Relaxed structures from a DFT study of Co at the coincidence interface of Mo(110) with O-terminated α-quartz SiO2(0001)

They can include metastable forms and reference structures, such as a clean host or a free molecule. Learned potentials proposed many of the starting structures, and made any amorphous part.

A periodic cell (CoMo100O72Si30, net moment 1.4 μB), relaxed in r2SCAN with the first 35 atoms held:
203
Lattice="-5.4572 7.7176 0 -11.8239 -5.1451 0 0.0711 -0.8247 23.7967" pbc="T T T"
Mo -11.497 -1.322 0.016
Mo -6.066 6.372 0.036
Mo -10.755 -3.882 0.142
Mo -14.227 -1.244 0.085
Mo -3.311 -1.147 0.101
Mo -9.755 1.146 0.109
Mo -10.728 4.047 0.104
Mo -8.928 -1.288 0.152
Mo -15.163 1.236 0.177
Mo -4.249 1.394 0.173
Mo -5.194 3.97 0.153
Si -12.531 -2.792 21.05
Si -7.523 -2.19 21.165
Si -2.848 -1.933 21.163
Si -14.877 1.474 21.179
Si -10.098 1.715 21.177
Si -5.642 1.717 21.191
O -11.284 -2.181 21.86
O -13.486 1.748 22.001
O -7.02 1.66 22.048
O -8.462 -3.113 22.134
O -4.182 -2.129 22.053
O -1.855 1.932 22.136
O -6.837 -1.115 22.19
O -10.925 0.724 22.181
O -9.459 2.805 22.216
O -1.784 -1.354 22.317
O -4.506 1.902 22.337
O -16.039 1.476 22.351
Mo -13.236 3.101 23.634
Mo -7.103 0.399 23.694
Mo -1.542 0.508 23.728
Mo -12.432 0.595 23.664
Mo -7.851 2.904 23.659
Mo -5.852 -2.061 23.792
Mo -11.584 2.623 2.143
Mo -11.578 -5.103 2.213
Mo -9.722 -2.563 2.227
Mo -13.32 0.017 2.233
Mo -10.665 0.047 2.245
Mo -7.885 -0.002 2.248
Mo -5.199 0.041 2.21
Mo -14.247 2.588 2.201
Mo -8.792 2.594 2.158
Mo -6.116 2.62 2.206
Mo -3.335 2.596 2.228
Mo -9.711 5.16 2.215
Mo -7.014 5.185 2.215
Mo -12.466 -2.54 2.259
Mo -7.018 -2.509 2.253
Mo -2.423 0.032 2.283
Mo -4.25 5.177 2.265
Mo -9.737 1.327 4.435
Mo -10.618 3.884 4.437
Mo -7.907 3.888 4.449
Mo -10.624 -3.835 4.475
Mo -11.539 -1.273 4.482
Mo -6.077 -1.27 4.451
Mo -3.362 -1.25 4.468
Mo -14.265 -1.25 4.485
Mo -8.832 -1.238 4.465
Mo -15.178 1.322 4.465
Mo -12.446 1.321 4.463
Mo -7.001 1.318 4.451
Mo -4.268 1.314 4.473
Mo -1.538 1.318 4.472
Mo -13.352 3.889 4.452
Mo -5.175 3.879 4.473
Mo -6.078 6.449 4.479
Mo -11.531 -5.099 6.697
Mo -12.445 -2.539 6.698
Mo -9.724 -2.541 6.7
Mo -6.997 -2.539 6.67
Mo -13.355 0.019 6.689
Mo -10.641 0.036 6.693
Mo -7.905 0.026 6.668
Mo -5.171 0.044 6.684
Mo -2.424 0.03 6.701
Mo -14.271 2.604 6.694
Mo -11.54 2.618 6.673
Mo -8.812 2.612 6.68
Mo -6.082 2.613 6.683
Mo -3.346 2.605 6.706
Mo -9.718 5.173 6.686
Mo -6.983 5.179 6.691
Mo -4.248 5.173 6.705
Mo -10.621 -3.804 8.924
Mo -6.07 -1.282 8.905
Mo -3.359 -1.254 8.917
Mo -8.865 -1.219 8.911
Mo -15.144 1.311 8.937
Mo -12.428 1.341 8.867
Mo -9.714 1.32 8.92
Mo -7.014 1.339 8.894
Mo -4.218 1.273 8.899
Mo -10.618 3.882 8.941
Mo -7.918 3.904 8.946
Mo -6.058 6.462 8.891
Mo -14.29 -1.286 8.968
Mo -11.57 -1.235 9.011
Mo -1.521 1.334 9.014
Mo -13.371 3.894 8.957
Mo -5.154 3.9 8.951
Co -13.412 0.23 10.784
Mo -5.214 0.033 10.948
Mo -6.998 5.326 10.939
Mo -11.466 -5.13 11.02
Mo -7.883 0.008 10.97
Mo -5.983 2.441 11.03
Mo -11.546 2.465 10.96
Mo -7.131 -2.383 11.091
Mo -14.252 2.672 11.138
Mo -9.595 -2.482 11.237
Mo -10.912 -0.046 11.22
Mo -2.251 0.083 11.17
Mo -3.519 2.591 11.235
Mo -8.836 2.725 11.231
Mo -4.248 5.167 11.2
Mo -9.782 4.977 11.254
O -10.225 -4.083 12.526
O -4.161 -0.861 12.512
O -12.613 -0.105 12.533
O -8.926 0.828 12.571
O -12.74 2.629 12.713
O -7.213 2.877 12.667
O -3.193 4.052 12.69
O -5.819 5.075 12.674
O -5.938 -2.856 12.768
O -0.656 0.12 12.81
O -2.969 1.334 12.802
O -10.224 -1.339 12.868
Si -13.678 -0.751 13.571
Si -6.493 3.969 13.644
Si -9.34 -0.261 13.724
Si -3.698 0.183 13.689
Si -11.998 3.675 13.72
Si -11.213 -4.673 13.755
O -13.035 -2.067 14.236
O -15.819 1.803 14.302
O -8.053 -0.908 14.461
O -5.355 3.237 14.51
O -4.934 0.675 14.596
O -10.799 2.974 14.556
O -7.572 4.61 14.642
O -2.646 -0.531 14.671
O -7.628 -3.466 14.773
O -14.099 0.08 14.904
O -10.257 0.426 14.852
O -11.547 -3.867 15.106
Si -5.422 1.944 15.463
Si -8.062 5.839 15.549
Si -12.545 -2.698 15.622
Si -7.838 -2.075 15.571
Si -15.184 1.058 15.576
Si -10.553 1.799 15.644
O -6.917 1.676 15.977
O -4.069 -2.286 16.058
O -4.582 5.498 16.379
O -9.142 -2.175 16.489
O -6.57 -1.781 16.509
O -11.858 1.573 16.531
O -1.953 1.891 16.512
O -11.711 -1.72 16.605
O -9.345 2.169 16.641
O -14.416 1.984 16.665
O -4.525 2.253 16.748
O -7.097 6.134 16.795
Si -5.144 -1.994 17.212
Si -7.886 1.875 17.248
Si -10.371 -1.906 17.489
Si -13.066 1.833 17.545
Si -3.131 2.335 17.53
Si -5.646 6.025 17.48
O -11.55 -5.416 18.049
O -4.755 -0.629 17.971
O -14.762 -1.318 18.099
O -7.814 0.523 18.137
O -7.468 3.125 18.18
O -10.572 4.489 18.254
O -10.139 -0.569 18.374
O -12.818 3.201 18.378
O -10.456 -3.138 18.508
O -13.126 0.612 18.596
O -5.771 5.041 18.741
O -3.235 1.347 18.797
Si -10.965 -4.477 19.213
Si -8.804 -0.182 19.208
Si -13.933 -0.597 19.283
Si -4.095 0.068 19.259
Si -11.54 3.667 19.257
Si -6.687 3.885 19.37
O -8.221 -1.524 19.874
O -10.868 2.365 19.918
O -12.979 -1.691 19.958
O -3.019 -0.88 19.976
O -15.199 2.572 20.04
O -5.655 2.939 20.153
O -12.146 -4.151 20.261
O -5.287 0.415 20.299
O -14.873 0.026 20.449
O -8.99 0.825 20.434
O -6.397 -3.12 20.515
O -7.74 4.443 20.465

A periodic cell (CoMo100O72Si30, net moment 1.5 μB), relaxed in r2SCAN with the first 35 atoms held:
203
Lattice="-5.4572 7.7176 0 -11.8239 -5.1451 0 0.0711 -0.8247 23.7967" pbc="T T T"
Mo -11.497 -1.322 0.016
Mo -6.066 6.372 0.036
Mo -10.755 -3.882 0.142
Mo -14.227 -1.244 0.085
Mo -3.311 -1.147 0.101
Mo -9.755 1.146 0.109
Mo -10.728 4.047 0.104
Mo -8.928 -1.288 0.152
Mo -15.163 1.236 0.177
Mo -4.249 1.394 0.173
Mo -5.194 3.97 0.153
Si -12.531 -2.792 21.05
Si -7.523 -2.19 21.165
Si -2.848 -1.933 21.163
Si -14.877 1.474 21.179
Si -10.098 1.715 21.177
Si -5.642 1.717 21.191
O -11.284 -2.181 21.86
O -13.486 1.748 22.001
O -7.02 1.66 22.048
O -8.462 -3.113 22.134
O -4.182 -2.129 22.053
O -1.855 1.932 22.136
O -6.837 -1.115 22.19
O -10.925 0.724 22.181
O -9.459 2.805 22.216
O -1.784 -1.354 22.317
O -4.506 1.902 22.337
O -16.039 1.476 22.351
Mo -13.236 3.101 23.634
Mo -7.103 0.399 23.694
Mo -1.542 0.508 23.728
Mo -12.432 0.595 23.664
Mo -7.851 2.904 23.659
Mo -5.852 -2.061 23.792
Mo -11.584 2.619 2.145
Mo -11.581 -5.105 2.21
Mo -9.724 -2.566 2.227
Mo -13.321 0.014 2.233
Mo -10.664 0.044 2.247
Mo -5.204 0.037 2.21
Mo -14.247 2.586 2.202
Mo -8.794 2.592 2.159
Mo -6.12 2.615 2.205
Mo -3.338 2.595 2.226
Mo -9.714 5.157 2.217
Mo -7.018 5.181 2.212
Mo -12.467 -2.543 2.256
Mo -7.019 -2.513 2.253
Mo -7.89 -0.006 2.251
Mo -2.427 0.028 2.285
Mo -4.253 5.175 2.263
Mo -9.739 1.319 4.446
Mo -10.619 3.876 4.442
Mo -7.913 3.878 4.449
Mo -10.629 -3.839 4.476
Mo -14.266 -1.251 4.478
Mo -11.54 -1.279 4.484
Mo -6.078 -1.274 4.456
Mo -3.368 -1.257 4.464
Mo -8.832 -1.248 4.468
Mo -15.181 1.316 4.463
Mo -12.445 1.317 4.463
Mo -7.006 1.311 4.45
Mo -4.272 1.311 4.476
Mo -1.544 1.316 4.465
Mo -13.353 3.88 4.453
Mo -5.18 3.873 4.468
Mo -6.085 6.442 4.477
Mo -11.549 -5.101 6.684
Mo -9.722 -2.558 6.702
Mo -6.998 -2.554 6.673
Mo -12.452 -2.544 6.702
Mo -13.361 0.011 6.687
Mo -10.642 0.024 6.702
Mo -7.906 0.015 6.676
Mo -5.183 0.032 6.679
Mo -2.437 0.025 6.696
Mo -14.274 2.597 6.688
Mo -11.548 2.594 6.695
Mo -8.807 2.593 6.697
Mo -6.092 2.6 6.684
Mo -3.354 2.594 6.696
Mo -9.724 5.16 6.687
Mo -6.998 5.174 6.685
Mo -4.26 5.164 6.693
Mo -10.626 -3.813 8.932
Mo -14.289 -1.276 8.943
Mo -6.073 -1.301 8.901
Mo -3.39 -1.257 8.919
Mo -8.863 -1.238 8.91
Mo -15.186 1.323 8.9
Mo -12.448 1.305 8.886
Mo -9.707 1.304 8.939
Mo -6.972 1.31 8.932
Mo -4.223 1.284 8.903
Mo -10.62 3.871 8.941
Mo -7.925 3.892 8.948
Mo -5.175 3.909 8.927
Mo -6.084 6.459 8.87
Mo -11.57 -1.268 9.019
Mo -1.537 1.309 9.001
Mo -13.365 3.875 8.965
Mo -7.885 -0.014 10.942
Co -5.211 0.02 10.886
Mo -7.007 5.314 10.946
Mo -11.509 -5.117 11.036
Mo -13.426 0.075 11.047
Mo -11.519 2.455 10.955
Mo -5.972 2.469 11.021
Mo -7.098 -2.378 11.074
Mo -2.287 0.024 11.148
Mo -14.23 2.583 11.136
Mo -4.292 5.209 11.123
Mo -9.578 -2.476 11.222
Mo -10.804 -0.029 11.218
Mo -3.568 2.518 11.171
Mo -9.742 5.037 11.245
Mo -8.794 2.789 11.253
O -4.148 -0.842 12.401
O -10.188 -4.114 12.501
O -14.708 -0.967 12.49
O -8.92 0.819 12.554
O -12.711 2.72 12.692
O -7.179 2.851 12.707
O -5.793 5.07 12.671
O -5.895 -2.791 12.768
O -3.006 1.344 12.762
O -10.151 -1.37 12.882
O -12.435 -0.033 12.852
O -0.627 0.131 12.857
Si -3.754 0.171 13.616
Si -13.585 -0.783 13.715
Si -9.297 -0.262 13.73
Si -11.943 3.728 13.711
Si -6.457 3.97 13.652
Si -11.15 -4.698 13.761
O -13.072 -2.179 14.296
O -15.735 1.777 14.289
O -8.002 -0.883 14.475
O -4.995 0.667 14.516
O -10.754 2.981 14.525
O -5.288 3.251 14.498
O -2.713 -0.536 14.623
O -7.513 4.627 14.667
O -7.564 -3.439 14.787
O -10.21 0.428 14.858
O -14.182 -0.061 15.023
O -11.461 -3.902 15.13
Si -5.388 1.937 15.43
Si -8.071 5.859 15.534
Si -7.798 -2.053 15.584
Si -15.207 1.031 15.614
Si -10.527 1.809 15.624
Si -12.491 -2.775 15.671
O -6.877 1.721 15.986
O -4.063 -2.309 16.054
O -4.646 5.524 16.382
O -9.108 -2.174 16.491
O -6.549 -1.753 16.54
O -11.853 1.587 16.487
O -11.67 -1.727 16.588
O -1.849 1.808 16.616
O -9.328 2.179 16.634
O -14.415 1.957 16.679
O -4.424 2.188 16.676
O -7.134 6.212 16.792
Si -5.119 -1.993 17.222
Si -7.867 1.893 17.243
Si -10.337 -1.899 17.489
Si -13.044 1.823 17.532
Si -3.084 2.307 17.54
Si -5.693 6.066 17.491
O -4.715 -0.627 17.97
O -11.548 -5.39 18.052
O -14.742 -1.324 18.072
O -7.793 0.542 18.135
O -7.467 3.144 18.18
O -10.556 4.492 18.267
O -10.115 -0.555 18.363
O -12.8 3.193 18.362
O -10.435 -3.125 18.515
O -13.091 0.596 18.577
O -5.809 5.076 18.749
O -3.25 1.372 18.837
Si -10.953 -4.462 19.219
Si -8.784 -0.168 19.204
Si -13.923 -0.598 19.266
Si -4.09 0.072 19.272
Si -11.534 3.665 19.256
Si -6.692 3.894 19.377
O -8.207 -1.513 19.87
O -10.869 2.361 19.917
O -12.982 -1.695 19.955
O -3.008 -0.874 19.982
O -15.191 2.581 20.044
O -5.657 2.943 20.151
O -12.14 -4.148 20.261
O -5.293 0.41 20.302
O -14.868 0.038 20.422
O -8.984 0.833 20.432
O -6.404 -3.128 20.514
O -7.749 4.436 20.475

A periodic cell (CoMo100O72Si30, net moment 1.8 μB), relaxed in r2SCAN with the first 35 atoms held:
203
Lattice="-5.4572 7.7176 0 -11.8239 -5.1451 0 0.0711 -0.8247 23.7967" pbc="T T T"
Mo -11.497 -1.322 0.016
Mo -6.066 6.372 0.036
Mo -10.755 -3.882 0.142
Mo -14.227 -1.244 0.085
Mo -3.311 -1.147 0.101
Mo -9.755 1.146 0.109
Mo -10.728 4.047 0.104
Mo -8.928 -1.288 0.152
Mo -15.163 1.236 0.177
Mo -4.249 1.394 0.173
Mo -5.194 3.97 0.153
Si -12.531 -2.792 21.05
Si -7.523 -2.19 21.165
Si -2.848 -1.933 21.163
Si -14.877 1.474 21.179
Si -10.098 1.715 21.177
Si -5.642 1.717 21.191
O -11.284 -2.181 21.86
O -13.486 1.748 22.001
O -7.02 1.66 22.048
O -8.462 -3.113 22.134
O -4.182 -2.129 22.053
O -1.855 1.932 22.136
O -6.837 -1.115 22.19
O -10.925 0.724 22.181
O -9.459 2.805 22.216
O -1.784 -1.354 22.317
O -4.506 1.902 22.337
O -16.039 1.476 22.351
Mo -13.236 3.101 23.634
Mo -7.103 0.399 23.694
Mo -1.542 0.508 23.728
Mo -12.432 0.595 23.664
Mo -7.851 2.904 23.659
Mo -5.852 -2.061 23.792
Mo -11.599 2.612 2.146
Mo -11.592 -5.111 2.214
Mo -9.739 -2.573 2.232
Mo -13.334 0.006 2.237
Mo -10.678 0.038 2.247
Mo -5.216 0.03 2.206
Mo -14.26 2.58 2.203
Mo -8.807 2.584 2.154
Mo -6.132 2.61 2.204
Mo -3.348 2.587 2.229
Mo -9.728 5.151 2.216
Mo -7.03 5.175 2.208
Mo -12.478 -2.549 2.254
Mo -7.035 -2.52 2.253
Mo -7.905 -0.013 2.252
Mo -2.438 0.021 2.284
Mo -4.263 5.169 2.264
Mo -9.769 1.304 4.446
Mo -10.65 3.861 4.438
Mo -7.94 3.867 4.446
Mo -10.654 -3.849 4.478
Mo -14.289 -1.266 4.485
Mo -11.567 -1.289 4.493
Mo -8.86 -1.26 4.471
Mo -6.109 -1.289 4.453
Mo -3.391 -1.269 4.457
Mo -15.206 1.303 4.474
Mo -12.478 1.305 4.47
Mo -7.033 1.3 4.451
Mo -4.298 1.299 4.468
Mo -1.562 1.298 4.475
Mo -13.384 3.868 4.463
Mo -5.206 3.861 4.458
Mo -6.104 6.428 4.475
Mo -11.577 -5.134 6.696
Mo -12.482 -2.57 6.717
Mo -9.769 -2.579 6.723
Mo -7.037 -2.58 6.671
Mo -13.404 -0.005 6.702
Mo -10.69 0.007 6.713
Mo -7.954 -0.011 6.679
Mo -5.215 0.007 6.676
Mo -2.474 0.004 6.681
Mo -14.328 2.583 6.708
Mo -11.594 2.571 6.697
Mo -8.865 2.573 6.684
Mo -6.13 2.578 6.665
Mo -3.398 2.582 6.687
Mo -9.767 5.133 6.671
Mo -7.034 5.147 6.679
Mo -4.299 5.148 6.704
Mo -8.895 -1.253 8.907
Mo -6.116 -1.327 8.888
Mo -3.412 -1.33 8.917
Mo -4.278 1.246 8.869
Mo -15.244 1.291 8.932
Mo -12.524 1.302 8.918
Mo -9.778 1.278 8.943
Mo -7.06 1.31 8.894
Mo -1.554 1.323 8.933
Mo -10.657 3.837 8.939
Mo -7.983 3.841 8.931
Mo -5.217 3.873 8.928
Mo -6.171 6.418 8.869
Mo -10.675 -3.857 9.024
Mo -14.321 -1.298 8.955
Mo -11.589 -1.277 9.045
Mo -13.424 3.841 8.966
Co -2.497 0.008 10.838
Mo -11.706 -5.252 10.989
Mo -7.128 -2.505 11.017
Mo -7.82 -0.002 11.001
Mo -5.344 -0.035 10.995
Mo -6.007 2.499 10.969
Mo -13.519 0.069 11.065
Mo -11.565 2.465 11.066
Mo -7.067 5.18 11.07
Mo -4.349 5.151 11.14
Mo -10.896 -0.057 11.226
Mo -8.977 2.428 11.222
Mo -3.554 2.427 11.169
Mo -9.645 5.204 11.179
Mo -9.549 -2.541 11.288
Mo -14.286 2.596 11.295
O -7.281 3.339 12.428
O -14.742 -1.088 12.499
O -11.365 4.454 12.533
O -2.955 1.065 12.578
O -4.529 -1.014 12.658
O -12.057 -4.724 12.812
O -10.013 -1.187 12.81
O -12.429 -0.256 12.784
O -8.522 0.937 12.767
O -5.74 5.259 12.815
O -9.649 -3.853 12.891
O -12.769 2.412 12.85
Si -3.644 -0.005 13.588
Si -6.402 4.04 13.647
Si -13.592 -0.929 13.701
Si -11.95 3.497 13.74
Si -10.816 -4.548 13.813
Si -9.109 -0.213 13.759
O -5.306 3.021 14.23
O -13.087 -2.313 14.32
O -15.583 1.798 14.304
O -2.508 -0.789 14.42
O -7.882 -0.984 14.473
O -10.681 2.876 14.534
O -4.656 0.59 14.7
O -7.439 -3.517 14.833
O -10.061 0.371 14.918
O -7.361 4.449 14.866
O -14.152 -0.154 14.995
O -11.313 -3.887 15.216
Si -5.259 1.897 15.397
Si -7.965 5.781 15.549
Si -7.721 -2.129 15.605
Si -15.12 0.988 15.602
Si -12.424 -2.822 15.701
Si -10.407 1.751 15.669
O -3.99 -2.296 16.05
O -6.721 1.623 16.005
O -4.6 5.528 16.352
O -9.056 -2.228 16.479
O -6.494 -1.803 16.581
O -11.633 -1.71 16.579
O -11.719 1.53 16.552
O -9.187 2.178 16.624
O -4.329 2.418 16.588
O -1.778 1.773 16.671
O -14.297 1.868 16.681
O -7.077 6.255 16.803
Si -5.043 -1.997 17.229
Si -7.731 1.872 17.24
Si -10.287 -1.895 17.463
Si -3.029 2.364 17.522
Si -5.623 6.085 17.481
Si -12.941 1.802 17.554
O -11.46 -5.376 18.034
O -14.641 -1.272 18.049
O -4.66 -0.613 17.955
O -7.338 3.15 18.14
O -7.702 0.55 18.175
O -10.04 -0.531 18.298
O -12.729 3.218 18.316
O -10.464 4.503 18.296
O -10.411 -3.087 18.53
O -13.001 0.633 18.662
O -3.297 1.433 18.809
O -5.746 5.107 18.752
Si -10.921 -4.437 19.219
Si -8.744 -0.155 19.197
Si -11.489 3.688 19.25
Si -13.874 -0.567 19.282
Si -4.077 0.103 19.267
Si -6.638 3.923 19.369
O -8.213 -1.51 19.878
O -10.861 2.373 19.923
O -12.969 -1.682 19.975
O -3.004 -0.823 20.016
O -15.172 2.606 20.063
O -12.134 -4.136 20.24
O -5.637 2.976 20.189
O -5.303 0.426 20.279
O -14.865 0.047 20.409
O -8.985 0.839 20.424
O -7.744 4.464 20.423
O -6.397 -3.111 20.501

A periodic cell (CoMo100O72Si30, net moment 2.2 μB), relaxed in r2SCAN with the first 35 atoms held:
203
Lattice="-5.4572 7.7176 0 -11.8239 -5.1451 0 0.0711 -0.8247 23.7967" pbc="T T T"
Mo -11.497 -1.322 0.016
Mo -6.066 6.372 0.036
Mo -10.755 -3.882 0.142
Mo -14.227 -1.244 0.085
Mo -3.311 -1.147 0.101
Mo -9.755 1.146 0.109
Mo -10.728 4.047 0.104
Mo -8.928 -1.288 0.152
Mo -15.163 1.236 0.177
Mo -4.249 1.394 0.173
Mo -5.194 3.97 0.153
Si -12.531 -2.792 21.05
Si -7.523 -2.19 21.165
Si -2.848 -1.933 21.163
Si -14.877 1.474 21.179
Si -10.098 1.715 21.177
Si -5.642 1.717 21.191
O -11.284 -2.181 21.86
O -13.486 1.748 22.001
O -7.02 1.66 22.048
O -8.462 -3.113 22.134
O -4.182 -2.129 22.053
O -1.855 1.932 22.136
O -6.837 -1.115 22.19
O -10.925 0.724 22.181
O -9.459 2.805 22.216
O -1.784 -1.354 22.317
O -4.506 1.902 22.337
O -16.039 1.476 22.351
Mo -13.236 3.101 23.634
Mo -7.103 0.399 23.694
Mo -1.542 0.508 23.728
Mo -12.432 0.595 23.664
Mo -7.851 2.904 23.659
Mo -5.852 -2.061 23.792
Mo -11.585 2.622 2.144
Mo -11.579 -5.104 2.211
Mo -9.724 -2.565 2.227
Mo -13.322 0.016 2.23
Mo -10.666 0.045 2.245
Mo -7.889 -0.003 2.248
Mo -5.2 0.038 2.21
Mo -14.248 2.588 2.2
Mo -8.793 2.594 2.156
Mo -6.118 2.619 2.205
Mo -3.337 2.595 2.226
Mo -9.713 5.159 2.215
Mo -7.017 5.185 2.212
Mo -12.467 -2.541 2.256
Mo -7.019 -2.51 2.251
Mo -2.425 0.03 2.283
Mo -4.25 5.176 2.265
Mo -9.739 1.323 4.438
Mo -10.621 3.879 4.437
Mo -7.913 3.883 4.447
Mo -10.63 -3.835 4.477
Mo -14.264 -1.253 4.485
Mo -11.542 -1.276 4.479
Mo -6.077 -1.273 4.45
Mo -3.365 -1.254 4.464
Mo -8.832 -1.245 4.464
Mo -15.177 1.318 4.466
Mo -12.448 1.321 4.46
Mo -7.006 1.313 4.451
Mo -4.269 1.315 4.474
Mo -1.543 1.313 4.461
Mo -13.359 3.889 4.459
Mo -5.182 3.877 4.465
Mo -6.083 6.447 4.478
Mo -11.539 -5.091 6.689
Mo -6.997 -2.551 6.671
Mo -12.445 -2.532 6.717
Mo -9.732 -2.532 6.713
Mo -13.345 0.013 6.693
Mo -10.639 0.031 6.687
Mo -7.904 0.018 6.666
Mo -5.176 0.035 6.679
Mo -2.428 0.036 6.698
Mo -14.278 2.602 6.688
Mo -11.548 2.603 6.684
Mo -8.817 2.606 6.68
Mo -6.089 2.608 6.679
Mo -3.352 2.607 6.695
Mo -9.723 5.167 6.684
Mo -6.991 5.176 6.686
Mo -4.259 5.176 6.693
Mo -10.608 -3.8 8.93
Mo -14.283 -1.268 8.921
Mo -6.072 -1.281 8.899
Mo -3.36 -1.254 8.912
Co -11.552 -1.238 8.947
Mo -8.861 -1.249 8.902
Mo -15.176 1.314 8.895
Mo -12.458 1.297 8.874
Mo -9.727 1.288 8.899
Mo -7.016 1.336 8.892
Mo -4.215 1.284 8.894
Mo -13.368 3.874 8.947
Mo -10.621 3.866 8.94
Mo -7.926 3.893 8.94
Mo -5.166 3.902 8.938
Mo -6.08 6.47 8.869
Mo -1.504 1.355 9.007
Mo -7.903 -0.002 10.944
Mo -5.198 0.038 10.939
Mo -7.001 5.325 10.933
Mo -11.476 -5.112 11.01
Mo -13.393 0.052 11.012
Mo -11.509 2.44 10.956
Mo -5.973 2.435 11.039
Mo -7.12 -2.396 11.092
Mo -14.215 2.585 11.14
Mo -4.286 5.2 11.118
Mo -9.556 -2.496 11.213
Mo -10.765 0.038 11.184
Mo -2.258 0.084 11.168
Mo -3.519 2.544 11.198
Mo -8.786 2.782 11.264
Mo -9.761 4.97 11.256
O -10.192 -4.137 12.506
O -14.709 -0.964 12.491
O -4.116 -0.84 12.492
O -8.972 0.805 12.557
O -12.712 2.693 12.699
O -7.19 2.842 12.717
O -5.803 5.065 12.663
O -5.893 -2.819 12.777
O -12.426 -0.042 12.828
O -0.637 0.124 12.818
O -2.967 1.373 12.819
O -10.16 -1.397 12.86
Si -11.173 -4.712 13.749
Si -13.576 -0.767 13.706
Si -9.324 -0.296 13.728
Si -3.683 0.196 13.687
Si -11.943 3.699 13.718
Si -6.461 3.965 13.651
O -13.065 -2.159 14.297
O -15.776 1.758 14.293
O -8.017 -0.907 14.462
O -10.751 2.949 14.525
O -5.289 3.246 14.492
O -4.932 0.669 14.586
O -2.636 -0.525 14.671
O -7.508 4.621 14.677
O -7.555 -3.46 14.799
O -10.224 0.391 14.872
O -14.171 -0.038 15.011
O -11.495 -3.918 15.116
Si -5.384 1.953 15.453
Si -7.799 -2.067 15.579
Si -15.211 1.033 15.614
Si -10.529 1.782 15.628
Si -8.052 5.848 15.557
Si -12.504 -2.777 15.668
O -4.064 -2.292 16.044
O -6.88 1.718 15.981
O -4.635 5.512 16.398
O -9.109 -2.191 16.487
O -6.551 -1.748 16.533
O -11.856 1.574 16.492
O -11.673 -1.748 16.597
O -1.88 1.817 16.599
O -9.33 2.16 16.637
O -14.417 1.963 16.675
O -4.456 2.238 16.719
O -7.131 6.169 16.833
Si -5.12 -1.984 17.216
Si -7.865 1.893 17.244
Si -10.333 -1.908 17.488
Si -13.047 1.829 17.532
Si -5.678 6.053 17.511
Si -3.092 2.322 17.55
O -4.715 -0.618 17.966
O -11.546 -5.39 18.052
O -14.73 -1.314 18.08
O -7.784 0.547 18.143
O -7.462 3.152 18.171
O -10.553 4.501 18.262
O -10.106 -0.558 18.351
O -12.795 3.201 18.355
O -10.429 -3.125 18.524
O -13.094 0.612 18.589
O -3.246 1.375 18.841
O -5.786 5.073 18.776
Si -10.952 -4.463 19.221
Si -8.781 -0.168 19.202
Si -13.915 -0.591 19.275
Si -4.088 0.075 19.272
Si -11.529 3.67 19.252
Si -6.691 3.894 19.378
O -8.208 -1.514 19.871
O -10.864 2.366 19.915
O -12.973 -1.69 19.957
O -3.009 -0.876 19.98
O -15.19 2.578 20.043
O -5.659 2.937 20.148
O -12.141 -4.148 20.261
O -5.29 0.409 20.304
O -14.865 0.034 20.431
O -8.987 0.83 20.432
O -6.402 -3.125 20.512
O -7.75 4.435 20.473
